Relaxed structures: BaB2SiSe6

In BaB2SiSe6, every Se atom was replaced by S or Te. Each began in the structure of BaB2SiSe6, and the atoms and the lattice relaxed within its symmetry.

BaB2SiS6 (P1), relaxed in PBEsol:
10
Lattice="5.7283 -0.0034 -0.0077 -1.0777 5.7482 -0.0111 -0.9233 -1.4456 5.6689" pbc="T T T"
S 1.03 3.028 0.864
B 2.824 2.41 1.105
S 2.851 0.528 1.52
S 3.933 3.51 2.255
B 0.024 2.868 2.465
S -0.119 1.045 3.11
Si 1.84 0.304 3.387
S 0.713 3.981 3.923
S 2.877 1.142 5.081
Ba 3.708 4.262 5.612

BaB2SiTe6 (P1), relaxed in PBEsol:
10
Lattice="6.5859 -0.0049 0.0075 -1.2399 6.5512 0.0084 -1.0451 -1.6233 6.4732" pbc="T T T"
Ba 0.038 0.054 0.034
Te 1.146 3.478 0.923
B 3.259 2.761 1.268
Te 3.273 0.532 1.639
Te 4.49 4.108 2.634
B 0.016 3.279 2.852
Te -0.214 1.116 3.498
Si 2.136 0.332 3.889
Te 0.822 4.464 4.63
Te 3.439 1.375 5.824

BaB2SiTe6 (P1), relaxed in r2SCAN:
10
Lattice="6.7034 -0.0005 0.0208 -1.2575 6.6727 -0.0053 -1.0519 -1.6657 6.6094" pbc="T T T"
Ba 0.053 0.051 0.084
Te 1.186 3.52 0.962
B 3.316 2.796 1.291
Te 3.334 0.563 1.721
Te 4.587 4.137 2.658
B 0.028 3.337 2.889
Te -0.159 1.171 3.596
Si 2.18 0.345 3.964
Te 0.819 4.585 4.655
Te 3.458 1.36 5.937

BaB2SiTe6 (P1), held on the lattice of BaB2SiSe6, relaxed in HSE06:
10
Lattice="6.1303 -0.0069 0.0005 -1.1565 6.1343 -0.0189 -0.9787 -1.5473 6.0584" pbc="T T T"
Te 1.023 3.269 0.754
B 3.04 2.587 1.186
Te 3.048 0.407 1.469
Te 4.097 3.909 2.575
B 0.001 3.07 2.665
Te -0.294 0.972 3.25
Si 1.99 0.277 3.655
Te 0.904 4.087 4.387
Te 3.271 1.372 5.42
Ba -0.961 -1.491 6

BaB2SiTe6 (P1), held on the lattice of BaB2SiSe6, relaxed in PBEsol:
10
Lattice="6.0639 -0.0081 -0.0052 -1.1452 6.0554 -0.0019 -0.9734 -1.5116 5.9757" pbc="T T T"
Te 1.008 3.239 0.725
B 3.012 2.551 1.184
Te 3.014 0.37 1.43
B -0.003 3.047 2.637
Te 4.034 3.894 2.569
Te -0.34 0.952 3.191
Si 1.95 0.281 3.621
Te 0.923 4.01 4.369
Te 3.262 1.393 5.354
Ba -0.949 -1.439 5.903

BaB2SiTe6 (P1), held on the lattice of BaB2SiSe6, relaxed in r2SCAN:
10
Lattice="6.1398 -0.0038 0.0005 -1.1552 6.1385 -0.0044 -0.9809 -1.5347 6.06" pbc="T T T"
Te 1.016 3.28 0.765
B 3.042 2.598 1.187
Te 3.06 0.41 1.469
Te 4.096 3.917 2.591
B -0.002 3.075 2.682
Te -0.29 0.966 3.261
Si 2 0.283 3.657
Te 0.915 4.096 4.405
Te 3.275 1.401 5.416
Ba -0.959 -1.469 6.001
